Relaxed point defects in Na2LiGe3S4Se2 (P-1)

Each is one defect in a periodic cell, named by the atoms that it adds and removes. Nearby atoms may have rearranged, and its site needn't be the most stable one. Unless it was free, the lattice is the bulk crystal's, which may come from another functional.

One interstitial S atom (Ge18Li6Na12S25Se12, charge +1, atomic moments summing to 0.7 μB), loosely relaxed in r2SCAN:
73
Lattice="-0.7456 -5.6322 -10.2447 -10.448 -7.9751 -0.0573 -10.7398 8.1786 -0.0742" pbc="T T T"
Na -14.879 -5.596 -10.318
S -16.09 -3.042 -9.596
S -12.319 -11.011 -9.433
Ge -18.197 -3.578 -9.369
S -9.158 -2.933 -9.42
Se -17.412 -7.541 -9.319
Se -10.279 -7.537 -9.278
Ge -11.204 -3.627 -9.313
Ge -3.937 -3.618 -9.303
S -6.731 -7.948 -8.966
Se -13.7 0.522 -8.851
Li -12.878 -8.72 -8.49
Li -9.722 -0.679 -8.4
Ge -11.535 -5.777 -8.252
Ge -18.597 -5.723 -8.308
Ge -4.134 -5.754 -8.197
Li -15.637 -1.189 -8.162
S -6.437 -6.119 -8.059
S -13.598 -6.334 -7.865
S -10.239 1.789 -7.912
Se -5.408 -2.444 -7.811
Se -8.731 -10.463 -7.735
Se -12.467 -2.354 -7.716
Na -0.837 -3.964 -6.851
Na -8.08 -3.756 -6.892
Na -14.948 -4.04 -6.85
S -17.522 -5.29 -6.337
S -10.432 -5.32 -6.297
S -3.388 -5.292 -6.133
S -11.98 -9.341 -5.947
S -8.696 -1.237 -5.932
Ge -18.791 -3.455 -5.811
S -15.54 -1.324 -5.789
Ge -11.745 -3.53 -5.719
Ge -4.741 -3.479 -5.727
Na -12.679 -6.762 -5.189
Na -16.27 1.364 -5.163
Na -9.451 1.356 -5.232
Ge -3.201 -1.978 -4.667
Ge -17.314 -1.91 -4.669
Ge -10.315 -1.893 -4.646
S -6.403 -4.126 -4.499
S -10.029 3.989 -4.509
S -13.376 -4.166 -4.448
S -18.555 -0.051 -4.169
S -11.633 -0.113 -4.066
S -4.431 -0.221 -3.905
Na -7.124 -1.431 -3.624
Na -10.397 -9.593 -3.503
Na -14.069 -1.629 -3.362
Se -13.334 4.789 -2.883
Se -16.726 -3.134 -2.651
Se -9.564 -3.084 -2.657
S -11.601 -7.146 -2.572
S -15.386 0.836 -2.555
S -8.443 0.97 -2.607
Ge -17.482 0.387 -2.19
Li -12.233 -4.649 -2.141
Ge -10.486 0.384 -2.146
Li -9.062 3.483 -2.143
Ge -3.166 0.177 -2.017
Li -15.763 3.224 -1.987
Se -7.913 -5.931 -1.136
Ge -10.801 -1.768 -1.073
Ge -17.941 -1.741 -1.119
Se -4.405 2.058 -1.111
Se -11.726 2.158 -1.11
S -12.855 -2.429 -0.903
Ge -3.363 -2.046 -0.9
S -9.585 5.707 -0.949
S -5.78 -2.085 -0.756
Na -6.982 0.637 -0.296
Na -10.28 -7.82 -0.136

One interstitial S atom (Ge18Li6Na12S25Se12, charge -1, atomic moments summing to 0.7 μB), loosely relaxed in r2SCAN:
73
Lattice="-0.7456 -5.6322 -10.2447 -10.448 -7.9751 -0.0573 -10.7398 8.1786 -0.0742" pbc="T T T"
S -15.977 -3.084 -9.588
S -12.429 -10.931 -9.486
Ge -18.301 -3.151 -9.518
S -9.083 -3.082 -9.475
S -14.878 -1.113 -9.505
Se -10.283 -7.582 -9.288
Se -17.328 -7.341 -9.309
Ge -11.157 -3.667 -9.292
Ge -4.024 -3.662 -9.205
Se -13.342 0.981 -9.141
Li -9.592 -0.612 -8.545
Ge -18.529 -5.412 -8.423
Li -13.044 -8.845 -8.193
Ge -11.527 -5.82 -8.235
Ge -4.206 -5.809 -8.146
S -6.299 -6.421 -7.957
S -13.598 -6.35 -7.855
Li -16.792 -0.676 -7.941
S -10.126 1.931 -7.943
Se -12.383 -2.34 -7.712
Se -5.321 -2.277 -7.737
Se -8.594 -10.183 -7.456
Na -7.911 -3.919 -7.043
Na -14.907 -3.911 -6.916
Na -0.786 -3.919 -6.866
S -17.455 -5.191 -6.398
S -10.416 -5.372 -6.28
S -3.341 -5.245 -6.109
S -8.608 -1.312 -5.967
S -15.573 -1.334 -5.869
S -12.049 -9.389 -5.835
Ge -11.691 -3.539 -5.722
Ge -4.748 -3.503 -5.722
Ge -18.736 -3.445 -5.703
Na -9.266 1.322 -5.288
Na -5.602 -6.828 -5.212
Na -12.715 -6.774 -5.081
Ge -10.233 -1.915 -4.671
S -6.489 -4.197 -4.628
Ge -17.229 -1.961 -4.606
S -13.344 -4.132 -4.455
Ge -3.285 -2.012 -4.544
S -9.971 3.904 -4.432
S -18.583 -0.18 -4.201
S -11.515 -0.087 -4.121
S -4.514 -0.224 -3.864
Na -7.058 -1.553 -3.547
Na -14.021 -1.49 -3.479
Na -21.186 -1.526 -3.446
Se -13.365 4.783 -2.77
Se -9.542 -3.091 -2.662
Se -16.547 -3.088 -2.573
S -8.347 0.899 -2.555
S -15.467 0.969 -2.624
S -11.824 -7.352 -2.419
Li -5.589 -4.751 -2.373
Ge -17.539 0.413 -2.261
Ge -10.412 0.37 -2.16
Li -8.929 3.377 -2
Li -12.421 -4.79 -1.882
Ge -3.402 -0.007 -1.852
Se -8.137 -5.995 -1.448
S -6.113 -2.626 -1.14
Ge -10.804 -1.777 -1.103
Ge -17.835 -1.69 -1.105
Se -11.669 2.126 -1.105
S -12.883 -2.358 -1.009
Ge -3.962 -2.316 -0.972
Se -4.585 1.916 -0.986
S -9.45 5.641 -0.872
Na -14.106 0.045 -0.16
Na -10.296 -7.767 -0.125
Na -7.032 -0.028 -0.12

One interstitial S atom (Ge18Li6Na12S25Se12, charge -3, atomic moments summing to 0.7 μB), loosely relaxed in r2SCAN:
73
Lattice="-0.7456 -5.6322 -10.2447 -10.448 -7.9751 -0.0573 -10.7398 8.1786 -0.0742" pbc="T T T"
Ge -18.201 -3.032 -9.675
S -12.454 -10.904 -9.494
S -9.079 -3.098 -9.468
Se -17.379 -7.35 -9.355
S -14.921 -1.476 -9.433
Se -10.249 -7.564 -9.285
Ge -11.152 -3.67 -9.261
Ge -4.056 -3.662 -9.25
S -15.879 -3.326 -9.143
Se -13.259 0.96 -9.074
Li -9.555 -0.478 -8.643
Ge -18.511 -5.315 -8.496
Ge -11.5 -5.829 -8.204
Ge -4.149 -5.84 -8.196
Li -13.07 -8.876 -8.149
S -6.252 -6.461 -7.972
S -10.104 1.983 -7.987
Li -16.682 -0.77 -7.895
S -13.56 -6.38 -7.802
Se -12.391 -2.39 -7.654
Se -5.312 -2.277 -7.729
Se -19.246 -2.072 -7.541
Na -7.895 -3.9 -7.073
Na -0.743 -3.887 -6.891
Na -14.859 -4.021 -6.685
S -17.444 -5.279 -6.411
S -10.374 -5.381 -6.254
S -3.336 -5.214 -6.144
S -8.605 -1.285 -5.962
S -12.04 -9.385 -5.87
S -15.462 -1.324 -5.801
Ge -18.656 -3.5 -5.729
Ge -11.64 -3.546 -5.68
Ge -4.735 -3.489 -5.712
Na -9.28 1.342 -5.351
Na -16.31 1.363 -5.272
Na -12.693 -6.777 -5.065
S -6.524 -4.198 -4.693
Ge -17.167 -2.003 -4.629
Ge -3.289 -1.976 -4.552
Ge -10.212 -1.887 -4.646
S -13.267 -4.119 -4.363
S -9.919 3.914 -4.441
S -18.559 -0.269 -4.315
S -11.506 -0.058 -4.096
S -4.55 -0.178 -4.021
Na -7.002 -1.545 -3.562
Na -21.201 -1.482 -3.475
Na -14.028 -1.448 -3.399
Se -2.602 -3.291 -2.709
Se -16.549 -3.075 -2.562
Se -9.518 -3.034 -2.641
S -8.331 0.923 -2.564
S -11.873 -7.294 -2.469
S -15.626 1.081 -2.511
Li -6.013 -4.785 -2.37
Ge -17.728 0.467 -2.321
Ge -10.395 0.42 -2.138
Li -8.906 3.419 -2.067
Ge -3.472 0.007 -1.894
Se -8.522 -6.072 -1.845
Li -12.418 -4.844 -1.847
S -6.157 -2.681 -1.161
Ge -17.882 -1.652 -1.147
Ge -10.778 -1.726 -1.088
Se -11.669 2.157 -1.074
S -12.858 -2.296 -0.978
Se -4.591 2.092 -1.012
S -9.479 5.602 -0.903
Ge -3.965 -2.379 -0.796
Na -10.356 -7.739 -0.155
Na -6.934 -0.065 -0.151
Na -14.168 0.026 -0.107

Na in place of one Ge atom (Ge17Li6Na13S24Se12, charge +1), relaxed in r2SCAN:
72
Lattice="-0.7456 -5.6322 -10.2447 -10.448 -7.9751 -0.0573 -10.7398 8.1786 -0.0742" pbc="T T T"
S -16.117 -2.987 -9.531
Se -13.927 0.562 -9.455
Ge -18.193 -3.578 -9.38
S -9.021 -3.128 -9.428
Se -10.248 -7.602 -9.29
Se -17.266 -7.5 -9.316
Ge -11.105 -3.677 -9.307
S -12.262 -11.099 -9.218
Ge -3.888 -3.738 -9.131
Li -12.894 -8.702 -9.012
Li -9.583 -0.826 -8.386
Li -16.681 -0.696 -8.44
Ge -18.567 -5.724 -8.324
Ge -4.377 -5.913 -8.185
Ge -11.476 -5.828 -8.239
S -13.558 -6.445 -7.874
S -10.162 1.67 -7.86
S -6.469 -6.374 -7.847
Se -12.309 -2.287 -7.775
Se -8.689 -10.425 -7.727
Se -5.098 -2.481 -7.442
Na -14.9 -3.783 -7.002
Na -7.77 -3.956 -6.894
Na -11.55 3.964 -6.821
Na -15.858 -7.708 -6.548
S -17.452 -5.246 -6.374
S -10.408 -5.379 -6.278
S -14.013 2.53 -6.264
S -15.627 -1.255 -5.95
S -8.422 -1.328 -5.932
Ge -11.607 -3.475 -5.771
Ge -18.744 -3.41 -5.794
Ge -4.395 -3.768 -5.532
Na -5.659 -6.84 -5.16
Na -9.23 1.318 -5.2
Na -12.807 -6.655 -5.115
Ge -17.25 -1.883 -4.672
Ge -10.091 -1.921 -4.674
S -13.318 -4 -4.557
S -2.788 -2.487 -4.579
S -9.976 3.994 -4.496
S -6.106 -4.171 -4.305
S -18.593 -0.108 -4.1
S -11.422 -0.124 -4.138
S -4.857 0.596 -3.906
Na -14.011 -1.442 -3.542
Na -6.806 -1.473 -3.417
Na -21.097 -1.531 -3.269
Se -16.578 -3.124 -2.688
Se -9.41 -3.115 -2.682
S -11.79 -7.231 -2.6
S -15.399 0.911 -2.562
S -8.296 0.94 -2.556
Se -13.259 4.789 -2.64
Li -12.43 -4.674 -2.219
Ge -17.461 0.389 -2.171
Ge -10.343 0.376 -2.179
Ge -3.489 0.362 -2.237
Li -8.835 3.361 -1.993
Li -5.211 -4.757 -1.894
Ge -10.683 -1.786 -1.157
Ge -3.806 -1.809 -1.153
Se -7.989 -6.018 -1.099
S -12.769 -2.404 -1.05
Ge -17.813 -1.776 -1.136
Se -11.646 2.08 -1.096
S -5.851 -2.449 -0.889
Se -4.423 2.158 -0.862
S -9.422 5.581 -0.833
Na -10.44 -7.955 -0.061
Na -14.095 0.121 -0.132
Na -6.942 0.129 -0.105

Na in place of one Ge atom (Ge17Li6Na13S24Se12, charge +3), relaxed in r2SCAN:
72
Lattice="-0.7456 -5.6322 -10.2447 -10.448 -7.9751 -0.0573 -10.7398 8.1786 -0.0742" pbc="T T T"
Na -14.877 -5.346 -10.297
S -16.24 -2.682 -9.569
S -12.423 -11.065 -9.51
S -9.077 -2.944 -9.424
Se -17.29 -7.461 -9.255
Ge -3.957 -3.925 -9.25
Ge -18.248 -3.494 -9.346
Ge -11.157 -3.492 -9.253
Se -13.528 0.568 -9.349
Se -10.186 -7.375 -9.161
Li -9.764 -0.622 -8.511
Li -13.007 -8.762 -8.432
Ge -18.536 -5.668 -8.274
Ge -4.171 -6.126 -8.187
Ge -11.522 -5.653 -8.182
S -6.288 -6.715 -8.106
S -10.176 1.828 -7.903
S -13.569 -6.261 -7.844
Se -5.269 -2.549 -7.789
Li -16.894 -1.055 -7.72
Se -8.694 -10.352 -7.645
Se -12.356 -2.177 -7.629
Na -7.89 -3.836 -6.977
Na -0.81 -4.011 -6.891
Na -14.886 -3.897 -6.84
S -17.476 -5.228 -6.309
S -10.34 -5.214 -6.27
S -3.288 -5.487 -6.167
S -8.562 -1.181 -6.012
S -11.905 -9.422 -5.946
Ge -4.608 -3.674 -5.741
Ge -18.781 -3.441 -5.732
S -15.562 -1.38 -5.746
Ge -11.626 -3.44 -5.627
Na -16.354 1.289 -5.252
Na -12.451 -6.688 -5.243
Na -9.387 1.405 -5.246
Ge -3.187 -1.929 -4.697
Ge -10.102 -1.788 -4.65
S -6.351 -4.181 -4.574
Ge -17.276 -1.966 -4.548
S -10.035 3.975 -4.456
S -13.26 -4.065 -4.383
S -4.3 0.044 -4.286
S -18.566 -0.134 -4.084
Na -6.797 -1.049 -3.969
S -11.5 -0.076 -4.021
Na -21.095 -1.431 -3.461
Na -14.028 -1.507 -3.345
S -11.544 -7.059 -2.582
Se -16.639 -3.198 -2.553
S -8.361 1.07 -2.57
S -15.456 0.948 -2.506
Se -9.215 -2.98 -2.445
Ge -3.08 0.088 -2.356
Se -2.806 -2.321 -2.267
Li -5.748 -4.97 -2.209
Ge -17.503 0.338 -2.126
Ge -10.392 0.509 -2.129
Li -8.901 3.527 -2.11
Li -12.391 -4.815 -1.755
S -7.287 -2.364 -1.658
Se -8.064 -6.064 -1.071
Se -4.502 1.504 -1.05
Ge -17.843 -1.797 -1.032
Se -11.718 2.192 -1.046
S -12.702 -2.393 -0.909
Ge -10.691 -1.648 -0.95
S -9.489 5.648 -0.852
Na -21.134 0.218 -0.155
Na -4.756 -2.591 -0.127
Na -7.206 0.221 -0.077

Na in place of one Ge atom (Ge17Li6Na13S24Se12, charge -1), relaxed in r2SCAN:
72
Lattice="-0.7456 -5.6322 -10.2447 -10.448 -7.9751 -0.0573 -10.7398 8.1786 -0.0742" pbc="T T T"
S -12.372 -11.132 -9.599
S -16.118 -2.999 -9.5
Se -17.304 -7.48 -9.372
Ge -4.02 -3.673 -9.354
Ge -18.197 -3.574 -9.38
S -9.039 -3.082 -9.423
Se -10.281 -7.63 -9.273
Ge -11.105 -3.706 -9.306
Se -14.016 0.587 -9.168
Li -16.661 -0.593 -8.513
Li -13.137 -8.934 -8.401
Ge -18.556 -5.72 -8.317
Li -9.593 -0.844 -8.315
Ge -11.515 -5.849 -8.245
Ge -4.438 -5.77 -8.2
S -13.598 -6.361 -7.914
S -10.162 1.673 -7.889
Se -12.35 -2.348 -7.763
Se -5.222 -2.276 -7.838
Se -8.682 -10.396 -7.744
S -6.514 -6.241 -7.732
Na -11.453 4.136 -7.093
Na -14.946 -3.817 -6.979
Na -7.711 -3.831 -6.915
S -3.157 -5.371 -6.383
S -17.457 -5.24 -6.359
S -10.45 -5.412 -6.271
Ge -4.016 -3.299 -6.046
S -15.619 -1.175 -5.965
S -2.241 -1.962 -5.926
S -8.549 -1.381 -5.875
Ge -11.708 -3.568 -5.753
Ge -18.727 -3.405 -5.813
Na -13.038 -6.866 -5.221
Na -9.238 1.278 -5.187
Na -5.453 -6.566 -5.105
Ge -17.277 -1.788 -4.726
Ge -10.226 -1.999 -4.65
S -13.405 -4.104 -4.531
S -5.53 -3.69 -4.499
S -9.966 3.949 -4.546
S -18.59 0.004 -4.165
S -11.498 -0.174 -4.096
S -4.923 0.369 -3.878
Na -3.635 -1.906 -3.754
Na -14.052 -1.504 -3.497
Na -6.959 -1.49 -3.394
Na -10.981 6.295 -3.348
Se -9.533 -3.211 -2.664
Se -16.614 -3.038 -2.741
S -11.918 -7.297 -2.647
S -15.423 0.968 -2.556
S -8.351 0.868 -2.515
Ge -17.5 0.437 -2.204
Li -12.4 -4.748 -2.096
Ge -10.393 0.272 -2.128
Ge -3.615 0.367 -2.124
Li -8.967 3.375 -2.118
Se -13.156 4.713 -2.013
Li -15.51 3.535 -1.867
Ge -17.864 -1.723 -1.166
Se -8.027 -6.009 -1.076
Ge -10.783 -1.876 -1.095
Se -11.638 2.033 -1.11
S -12.87 -2.426 -0.984
Se -4.598 2.242 -1.021
S -9.475 5.612 -0.957
Ge -3.753 -1.849 -0.91
S -5.859 -2.456 -0.757
Na -0.098 -0.08 -0.095
Na -14.111 0.107 -0.119
Na -7.01 0.094 -0.046

Na in place of one Ge atom (Ge17Li6Na13S24Se12, charge -3), relaxed in r2SCAN:
72
Lattice="-0.7456 -5.6322 -10.2447 -10.448 -7.9751 -0.0573 -10.7398 8.1786 -0.0742" pbc="T T T"
Na -0.878 -5.628 -10.194
S -9.059 -3.116 -9.477
S -16.018 -2.954 -9.453
S -12.472 -10.972 -9.38
Ge -18.102 -3.501 -9.419
Se -17.285 -7.479 -9.337
Se -10.211 -7.477 -9.349
Ge -11.14 -3.685 -9.344
Ge -4.11 -3.677 -9.195
Se -13.501 0.744 -8.8
Li -6.752 -8.545 -8.711
Ge -18.499 -5.65 -8.351
Li -9.659 -0.779 -8.425
Ge -11.569 -5.823 -8.274
Li -13.216 -8.895 -8.082
Ge -4.278 -5.842 -8.105
S -13.647 -6.305 -7.875
S -10.118 1.814 -7.923
Se -8.652 -10.373 -7.777
S -6.425 -6.291 -7.81
Se -12.355 -2.272 -7.832
Se -5.312 -2.263 -7.647
Na -7.855 -3.897 -7.003
Na -14.916 -3.769 -6.978
Na -0.905 -3.894 -6.806
S -17.398 -5.211 -6.383
S -10.458 -5.31 -6.333
S -3.38 -5.211 -6.075
S -8.611 -1.291 -6.002
S -12.046 -9.274 -5.921
S -15.552 -1.184 -5.874
Ge -11.743 -3.478 -5.805
Ge -18.683 -3.384 -5.838
Ge -4.682 -3.423 -5.597
Na -9.248 1.352 -5.273
Na -5.596 -6.732 -5.152
Na -12.722 -6.711 -4.995
Ge -10.251 -1.896 -4.726
Ge -17.213 -1.839 -4.689
S -13.421 -4.043 -4.58
S -9.928 4.027 -4.564
S -6.464 -4.103 -4.518
Ge -3.176 -1.936 -4.455
S -11.517 -0.056 -4.163
S -18.581 -0.075 -4.134
S -4.429 -0.168 -3.819
Na -14.022 -1.474 -3.482
Na -10.455 -9.558 -3.413
Na -6.923 -1.556 -3.26
Se -13.05 4.928 -2.838
Se -16.606 -3.104 -2.685
Se -9.524 -3.057 -2.738
S -8.34 0.973 -2.615
S -11.668 -7.169 -2.454
S -15.445 0.975 -2.537
Ge -17.494 0.387 -2.177
Ge -10.39 0.391 -2.21
Li -5.829 -4.481 -2.144
Li -8.988 3.427 -2.133
Ge -3.212 -0.117 -1.715
Li -12.426 -4.936 -1.605
Se -11.632 2.169 -1.175
Se -7.974 -5.993 -1.101
Ge -17.846 -1.766 -1.123
Ge -10.753 -1.759 -1.147
S -12.832 -2.322 -1.02
Se -4.512 2.113 -1.001
S -9.463 5.603 -0.896
S -6.341 -2.622 -0.773
Na -3.722 -2.905 -0.406
Na -6.838 0.032 -0.158
Na -14.094 0.159 -0.12

Na in place of one Ge atom (Ge17Li6Na13S24Se12, charge +2, atomic moments summing to 0.7 μB), relaxed in r2SCAN:
72
Lattice="-0.7456 -5.6322 -10.2447 -10.448 -7.9751 -0.0573 -10.7398 8.1786 -0.0742" pbc="T T T"
Na -21.865 -5.382 -10.372
S -16.115 -2.961 -9.536
Ge -18.184 -3.571 -9.375
S -9.039 -3.116 -9.427
Se -13.897 0.596 -9.426
Se -10.251 -7.583 -9.31
Se -17.257 -7.495 -9.325
Ge -11.125 -3.656 -9.325
S -12.276 -11.076 -9.226
Ge -3.887 -3.735 -9.125
Li -12.905 -8.67 -9.019
Li -9.582 -0.819 -8.382
Li -16.716 -0.724 -8.376
Ge -11.484 -5.813 -8.26
Ge -18.555 -5.724 -8.327
Ge -4.389 -5.902 -8.156
S -13.559 -6.443 -7.876
S -10.15 1.672 -7.869
S -6.472 -6.375 -7.834
Se -12.338 -2.288 -7.783
Se -8.686 -10.419 -7.728
Se -5.139 -2.485 -7.458
Na -14.906 -3.784 -7.02
Na -7.815 -3.962 -6.876
Na -11.511 3.965 -6.865
Na -15.897 -7.683 -6.614
S -17.446 -5.243 -6.371
S -10.412 -5.365 -6.3
S -14.012 2.575 -6.245
S -15.614 -1.263 -5.944
S -8.436 -1.336 -5.923
Ge -11.632 -3.479 -5.785
Ge -18.746 -3.408 -5.794
Ge -4.449 -3.759 -5.533
Na -12.725 -6.681 -5.153
Na -16.382 1.33 -5.213
Na -9.233 1.321 -5.206
Ge -17.244 -1.888 -4.674
Ge -10.123 -1.919 -4.683
S -13.331 -4.038 -4.558
S -2.842 -2.433 -4.573
S -9.983 3.995 -4.504
S -6.129 -4.182 -4.28
S -11.437 -0.112 -4.153
S -18.577 -0.107 -4.105
S -4.708 0.273 -3.922
Na -14.008 -1.456 -3.54
Na -6.912 -1.546 -3.384
Na -21.037 -1.52 -3.283
Se -16.581 -3.13 -2.685
Se -9.465 -3.135 -2.688
Se -13.251 4.855 -2.666
S -11.738 -7.203 -2.582
S -15.386 0.899 -2.561
S -8.294 0.924 -2.553
Li -12.338 -4.606 -2.255
Ge -17.449 0.381 -2.173
Ge -10.357 0.387 -2.199
Ge -3.4 0.386 -2.168
Li -8.815 3.371 -1.999
Li -5.218 -4.823 -1.884
Ge -10.703 -1.772 -1.164
Se -7.965 -6.012 -1.103
Ge -17.815 -1.78 -1.136
Ge -3.793 -1.818 -1.08
Se -11.659 2.095 -1.123
S -12.787 -2.394 -1.05
S -5.831 -2.432 -0.851
Se -4.435 2.151 -0.88
S -9.424 5.586 -0.835
Na -14.098 0.124 -0.135
Na -7.022 0.123 -0.061

Na in place of one Ge atom (Ge17Li6Na13S24Se12, charge -2, atomic moments summing to 0.7 μB), relaxed in r2SCAN:
72
Lattice="-0.7456 -5.6322 -10.2447 -10.448 -7.9751 -0.0573 -10.7398 8.1786 -0.0742" pbc="T T T"
Na -14.873 -5.517 -10.322
S -9.085 -3.047 -9.476
S -12.437 -10.97 -9.426
Ge -18.15 -3.569 -9.358
S -16.054 -3.089 -9.357
Se -13.642 0.981 -9.393
Se -17.332 -7.517 -9.289
Se -10.24 -7.451 -9.305
Ge -11.164 -3.619 -9.327
Ge -4.071 -3.652 -9.204
Li -6.918 -8.483 -8.738
Li -9.689 -0.768 -8.374
Ge -11.573 -5.762 -8.256
Ge -18.56 -5.707 -8.291
Li -13.103 -8.831 -8.209
Ge -4.316 -5.802 -8.159
S -10.187 1.778 -7.876
S -13.637 -6.281 -7.843
S -6.428 -6.287 -7.798
Se -12.39 -2.219 -7.803
Se -8.678 -10.396 -7.744
Se -5.256 -2.257 -7.633
Na -7.854 -3.847 -7.014
Na -0.86 -3.916 -6.873
Na -14.932 -3.829 -6.891
S -17.454 -5.252 -6.333
S -10.448 -5.255 -6.326
S -3.322 -5.309 -6.135
S -11.992 -9.284 -5.993
S -8.611 -1.276 -5.943
Ge -18.701 -3.401 -5.797
Ge -11.751 -3.442 -5.779
S -15.518 -1.238 -5.827
Ge -4.614 -3.498 -5.635
Na -5.557 -6.772 -5.153
Na -9.295 1.354 -5.214
Na -12.7 -6.7 -5.056
Ge -17.193 -1.876 -4.657
Ge -10.262 -1.879 -4.681
S -6.414 -4.111 -4.564
Ge -3.137 -1.918 -4.563
S -13.391 -4.054 -4.523
S -9.958 4.035 -4.528
S -18.52 -0.074 -4.13
S -11.544 -0.053 -4.113
S -4.383 -0.19 -3.851
Na -10.314 -9.476 -3.524
Na -14.026 -1.498 -3.417
Na -6.932 -1.533 -3.295
Se -9.554 -3.071 -2.703
Se -16.612 -3.143 -2.64
Se -2.254 -2.798 -2.582
S -8.365 0.979 -2.573
S -11.576 -7.149 -2.509
S -15.418 1.003 -2.516
Li -6.095 -4.484 -2.167
Ge -17.448 0.368 -2.158
Ge -10.414 0.403 -2.167
Li -8.998 3.439 -2.084
Ge -2.998 -0.264 -1.832
Li -12.392 -4.904 -1.69
Se -11.666 2.19 -1.155
Se -7.992 -6.047 -1.064
Ge -17.848 -1.775 -1.102
Ge -10.769 -1.754 -1.111
S -12.844 -2.341 -0.95
Se -4.452 1.882 -1.014
S -9.484 5.67 -0.92
S -6.346 -2.605 -0.804
Na -14.602 4.838 -0.457
Na -6.86 0.038 -0.158
Na -10.407 -7.835 -0.064

Na in place of one Se atom (Ge18Li6Na13S24Se11, charge +1), relaxed in r2SCAN:
72
Lattice="-0.7456 -5.6322 -10.2447 -10.448 -7.9751 -0.0573 -10.7398 8.1786 -0.0742" pbc="T T T"
Na -11.52 2.516 -10.308
Na -15.143 -6.092 -10.078
Ge -11.084 -3.809 -9.608
S -9.05 -3.062 -9.543
S -12.38 -11.119 -9.441
Ge -4.01 -3.707 -9.258
Ge -18.139 -3.62 -9.324
S -16.025 -3.101 -9.344
Se -13.933 0.541 -9.28
Se -10.248 -7.696 -9.219
Se -17.482 -7.641 -9.218
Li -12.84 -8.843 -8.362
Li -9.774 -0.851 -8.368
Ge -18.631 -5.757 -8.253
Ge -11.44 -5.824 -8.277
Li -16.613 -0.734 -8.296
Ge -4.431 -5.845 -8.189
Se -12.376 -2.41 -8.028
S -13.503 -6.37 -7.84
S -6.493 -6.394 -7.818
Se -19.329 -2.22 -7.789
S -10.262 1.751 -7.843
Se -5.245 -2.353 -7.699
Na -7.891 -3.852 -6.969
Na -14.914 -3.952 -6.9
Na -0.772 -3.977 -6.87
S -17.494 -5.304 -6.316
S -10.376 -5.221 -6.334
S -3.321 -5.385 -6.23
S -11.889 -9.386 -5.873
Ge -11.737 -3.43 -5.856
S -15.533 -1.268 -5.893
S -8.662 -1.246 -5.893
Ge -18.696 -3.428 -5.775
Ge -4.6 -3.567 -5.705
Na -12.574 -6.724 -5.193
Na -16.282 1.376 -5.231
Na -9.348 1.354 -5.12
Ge -17.204 -1.867 -4.664
S -13.353 -4.094 -4.568
Ge -3.12 -1.998 -4.596
Ge -10.331 -1.799 -4.627
S -6.344 -4.129 -4.54
S -9.919 4.007 -4.456
S -18.47 -0.027 -4.099
S -4.409 -0.19 -4.033
S -11.535 0.047 -3.859
Na -10.291 -9.535 -3.462
Na -7.022 -1.524 -3.471
Na -13.965 -1.539 -3.448
Se -9.592 -3.096 -2.699
Se -16.599 -3.08 -2.628
Se -13.098 5.047 -2.624
S -11.692 -7.136 -2.523
S -15.315 0.913 -2.498
S -8.332 0.921 -2.463
Li -5.721 -4.57 -2.205
Li -8.636 3.501 -2.185
Li -12.228 -4.649 -2.079
Ge -3.311 0.308 -2.085
Ge -17.41 0.406 -2.125
Ge -10.371 0.475 -1.855
Na -13.473 2.538 -1.174
Se -7.864 -5.929 -1.086
Ge -17.881 -1.745 -1.083
Se -4.549 2.081 -1.056
Ge -10.748 -1.802 -1.034
Ge -3.699 -1.835 -1.017
S -9.512 5.669 -0.968
S -12.819 -2.455 -0.949
S -5.765 -2.471 -0.905
Na -6.963 0.082 -0.053

Na in place of one Se atom (Ge18Li6Na13S24Se11, charge +3), relaxed in r2SCAN:
72
Lattice="-0.7456 -5.6322 -10.2447 -10.448 -7.9751 -0.0573 -10.7398 8.1786 -0.0742" pbc="T T T"
Na -14.9 -5.529 -10.291
Na -21.892 -5.387 -10.326
Na -7.933 -5.521 -10.228
S -9.081 -2.987 -9.481
S -12.437 -11.048 -9.434
S -16.158 -2.954 -9.446
Se -10.266 -7.577 -9.282
Ge -18.232 -3.573 -9.283
Ge -11.145 -3.597 -9.315
Se -13.975 0.619 -9.32
Se -17.381 -7.483 -9.236
Ge -4.033 -3.684 -9.217
Li -13.007 -8.626 -8.849
Ge -11.506 -5.769 -8.284
Li -9.658 -0.749 -8.291
Ge -18.633 -5.711 -8.218
Ge -4.492 -5.81 -8.147
Li -16.755 -0.868 -8.053
S -13.561 -6.332 -7.875
S -6.529 -6.392 -7.784
Se -12.399 -2.253 -7.779
S -10.258 1.767 -7.764
Se -8.672 -10.345 -7.651
Se -5.341 -2.346 -7.667
Na -0.752 -3.884 -6.974
Na -14.95 -3.88 -6.937
Na -7.942 -3.905 -6.934
S -10.395 -5.271 -6.343
S -17.508 -5.221 -6.284
S -3.358 -5.312 -6.164
S -8.529 -1.312 -5.912
S -11.903 -9.326 -5.787
Ge -11.704 -3.463 -5.794
S -15.642 -1.308 -5.834
Ge -4.77 -3.608 -5.653
Ge -18.794 -3.42 -5.734
Na -12.564 -6.62 -5.233
Na -16.386 1.342 -5.17
Ge -3.4 -1.687 -5.06
Na -9.177 1.293 -5.14
Ge -10.192 -1.939 -4.687
Ge -17.313 -1.891 -4.581
S -13.338 -4.069 -4.51
S -10.044 3.978 -4.418
S -6.348 -4.151 -4.349
S -11.503 -0.132 -4.074
S -18.575 -0.04 -4.079
S -4.524 0.037 -4.135
Na -12.404 2.49 -4.055
Na -7.049 -1.484 -3.464
Na -14.074 -1.542 -3.422
Na -20.98 -1.389 -3.411
Se -9.551 -3.153 -2.669
Se -16.665 -3.105 -2.579
S -11.669 -7.142 -2.546
S -15.389 0.936 -2.516
S -8.337 0.913 -2.481
Li -12.153 -4.508 -2.276
Ge -3.273 0.32 -2.229
Ge -10.394 0.349 -2.118
Ge -17.478 0.418 -2.127
Li -8.822 3.431 -1.906
Li -16.107 3.167 -1.629
Se -7.955 -5.933 -1.055
Ge -10.768 -1.804 -1.102
Se -11.733 2.087 -1.12
S -5.794 -2.469 -1.021
S -12.849 -2.404 -0.972
Ge -17.886 -1.715 -1.044
Se -4.634 1.874 -1
Ge -3.9 -1.604 -0.867
S -9.528 5.71 -0.853
